Relaxed structures: Cr(110) on ZrO2(001) (tetragonal zirconia structure)

The metal film is strained to fit the substrate, and the learned potential PET-MAD placed it. DFT then relaxed the substrate's upper half and the film's two nearest planes, with the rest of the film rigid.

The substrate's slab alone (48 O and 24 Zr atoms), relaxed in r2SCAN+rVV10:
72
Lattice="3.5935 3.5935 0 -10.7805 10.7805 0 0 0 28.1747" pbc="T T F"
O -1.832 3.592 5.5
O 1.761 3.592 5.5
O -5.426 7.185 5.5
O -1.832 7.185 5.5
O -9.019 10.779 5.5
O -5.426 10.779 5.5
Zr -0.037 3.592 6.444
Zr 3.556 3.592 6.444
Zr -3.631 7.185 6.444
Zr -0.037 7.185 6.444
Zr -7.224 10.779 6.444
Zr -3.631 10.779 6.444
O -0.031 1.795 7.387
O -3.624 5.389 7.387
O -0.031 5.389 7.387
O -7.218 8.982 7.387
O -3.624 8.982 7.387
O -7.218 12.576 7.387
O -1.819 3.592 8.101
O 1.775 3.592 8.101
O -5.412 7.186 8.101
O -1.819 7.186 8.101
O -9.005 10.779 8.101
O -5.412 10.779 8.101
Zr -1.796 1.796 9.085
Zr 1.798 1.796 9.085
Zr -5.389 5.389 9.085
Zr -1.796 5.389 9.085
Zr -8.983 8.983 9.085
Zr -5.389 8.983 9.085
O 0 1.797 10.118
O -3.594 5.39 10.118
O 0 5.39 10.118
O -7.187 8.984 10.118
O -3.594 8.984 10.118
O -7.187 12.577 10.118
O -1.798 3.593 10.73
O 1.796 3.593 10.73
O -5.391 7.187 10.73
O -1.798 7.187 10.73
O -8.985 10.78 10.73
O -5.391 10.78 10.73
Zr -0.001 3.588 11.728
Zr -3.595 7.181 11.728
Zr -0.001 7.181 11.728
Zr -7.188 10.775 11.728
Zr -3.595 10.775 11.728
Zr -7.188 14.368 11.728
O -0.005 1.791 12.699
O -3.599 5.385 12.699
O -0.005 5.385 12.699
O -7.192 8.978 12.699
O -3.599 8.978 12.699
O -7.192 12.572 12.699
O -1.808 3.587 13.439
O 1.786 3.587 13.439
O -5.401 7.181 13.439
O -1.808 7.181 13.439
O -8.995 10.774 13.439
O -5.401 10.774 13.439
Zr 1.777 1.79 14.374
Zr -1.816 5.384 14.374
Zr 1.777 5.384 14.374
Zr -5.41 8.977 14.374
Zr -1.816 8.977 14.374
Zr -5.41 12.571 14.374
O -0.018 1.79 15.314
O -3.611 5.384 15.314
O -0.018 5.384 15.314
O -7.205 8.977 15.314
O -3.611 8.977 15.314
O -7.205 12.571 15.314

The strained film alone (48 Cr atoms), relaxed in r2SCAN+rVV10:
48
Lattice="3.5935 3.5935 0 -10.7805 10.7805 0 0 0 28.1747" pbc="T T F"
Cr -0.031 0.325 17.326
Cr 1.766 2.122 17.326
Cr -1.228 2.721 17.326
Cr 0.568 4.518 17.326
Cr -2.426 5.117 17.326
Cr -5.421 5.716 17.326
Cr -0.629 6.913 17.326
Cr -3.624 7.512 17.326
Cr -6.619 8.111 17.326
Cr -4.822 9.908 17.326
Cr -7.816 10.507 17.326
Cr -6.02 12.304 17.326
Cr 0.269 2.422 19.394
Cr -2.726 3.021 19.394
Cr 2.065 4.218 19.394
Cr -0.929 4.817 19.394
Cr -3.924 5.416 19.394
Cr -2.127 7.213 19.394
Cr -5.122 7.812 19.394
Cr -8.116 8.411 19.394
Cr -3.325 9.609 19.394
Cr -6.319 10.207 19.394
Cr -9.314 10.806 19.394
Cr -7.517 12.603 19.394
Cr -0.031 0.325 21.469
Cr 1.766 2.122 21.469
Cr -1.229 2.721 21.469
Cr 0.568 4.518 21.469
Cr -2.427 5.117 21.469
Cr -5.421 5.716 21.469
Cr -0.63 6.913 21.469
Cr -3.624 7.512 21.469
Cr -6.619 8.111 21.469
Cr -4.822 9.908 21.469
Cr -7.817 10.507 21.469
Cr -6.02 12.304 21.469
Cr 0.269 2.422 23.552
Cr -2.726 3.021 23.552
Cr 2.065 4.218 23.552
Cr -0.929 4.817 23.552
Cr -3.924 5.416 23.552
Cr -2.127 7.213 23.552
Cr -5.122 7.812 23.552
Cr -8.116 8.411 23.552
Cr -3.325 9.609 23.552
Cr -6.32 10.207 23.552
Cr -9.314 10.806 23.552
Cr -7.517 12.603 23.552
